Relaxed surfaces of Be3Ga2Si6O18 (C2)

Miller indices refer to the conventional cell with roughly a = 8.7 Å, b = 14.8 Å, c = 5.5 Å, beta = 90.5°. A slab's termination, or an adsorbate's site, needn't be the most stable one. Unless it was free, the lattice is the bulk crystal's, which may come from another functional.

A (110) slab (6 Be, 4 Ga, 36 O and 12 Si atoms), relaxed in r2SCAN with the first 26 atoms held:
58
Lattice="5.3628 0 0 0.0614 8.3526 0 0 0 29.0998" pbc="T T F"
Si 3.673 2.562 11.39
O 0.991 8.323 11.588
O 2.263 3.271 11.734
Be 0.123 6.86 11.665
O 0.918 5.446 11.773
O 4.464 2.176 12.718
Si 1.892 4.519 12.697
O 4.618 7.402 13.027
Ga 0.061 0.743 13.097
O 3.339 5.2 13.06
O 1.228 4.027 14.043
Si 3.738 6.439 14.016
O 2.334 7.038 14.542
O 1.021 0.998 14.557
Ga 0.061 4.228 15.329
O 4.654 5.971 15.292
Si 1.874 8.306 15.463
O 4.258 2.975 15.685
O 3.222 0.562 15.964
Si 3.594 1.958 16.694
Be 0.061 6.433 16.742
O 0.94 7.79 16.693
O 0.831 4.923 16.929
O 2.147 2.573 17.162
O 4.568 1.507 17.923
Si 1.748 3.959 17.887
O 1.692 4.321 6.378
Si 1.894 4.598 7.843
O 4.041 2.644 7.981
O 4.335 7.725 8.091
Ga 4.696 1.086 8.372
O 3.3 5.199 8.513
Be 4.602 3.742 8.826
O 0.714 4.554 8.954
Si 3.683 6.701 9.135
O 0.913 1.25 9.242
O 2.276 7.3 9.66
Si 1.794 0.399 10.251
O 4.671 6.36 10.373
O 4.522 3.598 10.464
Be 0.131 4.916 10.474
O 3.219 1.191 10.563
O 4.559 6.894 17.993
Be 5.41 8.277 18.022
O 2.985 4.795 18.489
Be 0.279 1.878 18.955
O 0.835 3.334 19.127
Si 3.751 6.109 19.185
O 0.77 0.476 19.306
O 2.673 7.118 19.767
O 4.802 5.573 20.255
Si 1.691 8.151 20.594
Ga 0.353 4.183 20.815
O 2.585 1.183 20.909
Si 2.974 2.624 21.329
O 4.511 2.906 21.352
O 1.941 3.775 21.616
O 0.931 7.613 21.799

A (130) slab (9 Be, 6 Ga, 54 O and 18 Si atoms), relaxed in r2SCAN with the first 34 atoms held:
87
Lattice="5.3628 0 0 0.1841 15.2365 0 0 0 26.5476" pbc="T T F"
O 2.208 3.384 11.129
O 2.395 8.561 11.081
O 4.715 7.263 11.2
O 4.587 12.497 11.238
O 4.629 2.081 11.259
O 0.857 0.566 12.047
O 0.893 5.538 12.098
O 1.144 10.559 12.246
Si 1.809 4.226 12.449
Si 2.015 14.539 12.386
Si 1.935 9.201 12.511
Be 0.061 1.846 12.657
Be 0.123 6.941 12.688
O 3.462 14.949 13.04
O 3.213 4.696 13.092
O 3.345 9.48 13.249
O 0.929 3.154 13.319
O 1.001 8.142 13.321
O 1.35 13.442 13.309
O 4.607 6.771 14.035
O 4.556 1.638 14.108
O 4.381 11.712 14.209
Si 3.673 5.499 14.438
Si 3.676 0.31 14.486
Ga 0.184 12.975 14.524
Si 3.716 10.327 14.577
Be 0.123 8.013 14.748
Ga 0.061 3.071 15.012
O 2.263 5.943 15.089
O 2.273 0.568 15.241
O 2.269 10.627 15.289
O 4.464 4.503 15.397
O 4.69 9.324 15.418
O 4.777 14.506 15.36
O 2.056 11.395 7.005
O 0.979 3.377 7.794
Be 1.442 10.371 7.931
O 1.263 8.856 7.963
O 1.129 13.805 7.994
Si 1.995 12.485 8.179
Si 1.643 2.286 8.601
Si 1.905 7.667 8.697
O 3.455 12.87 8.81
Be 0.544 14.822 8.855
O 3.473 7.665 8.978
O 3.188 2.257 9.067
O 1.159 6.351 9.066
O 1.284 11.351 9.237
O 0.905 1.025 9.26
O 4.336 4.451 10.041
O 4.799 14.785 9.974
O 4.632 9.743 10.146
Si 3.826 13.488 10.254
Si 3.661 3.069 10.39
Ga 0.082 5.758 10.356
Si 3.878 8.414 10.404
Be 0.016 0.77 10.657
Ga 0.278 11.124 10.776
O 2.416 13.979 10.919
O 0.891 7.79 16.187
O 0.929 12.725 16.201
O 0.623 2.189 16.642
Si 1.843 6.527 16.562
Si 1.792 11.42 16.628
Si 1.918 1.05 16.744
Be 5.448 9.014 16.846
Be 5.53 14.043 16.827
O 3.304 6.843 17.193
O 1.393 14.982 17.288
O 3.306 1.6 17.392
O 1.07 5.4 17.401
O 0.75 10.465 17.443
O 3.075 11.894 17.522
Si 4.749 2.071 18.104
O 4.456 8.895 18.164
O 4.723 13.89 18.168
Ga 4.989 5.312 18.437
O 4.556 3.577 18.544
Si 3.399 7.659 18.678
Ga 4.679 10.601 18.674
Si 3.456 13.04 18.782
Be 0.958 14.786 18.835
O 0.11 1.046 19.055
O 2.042 8.217 19.146
O 2.174 13.817 19.319
O 4.298 6.547 19.485
O 4.163 11.893 19.754
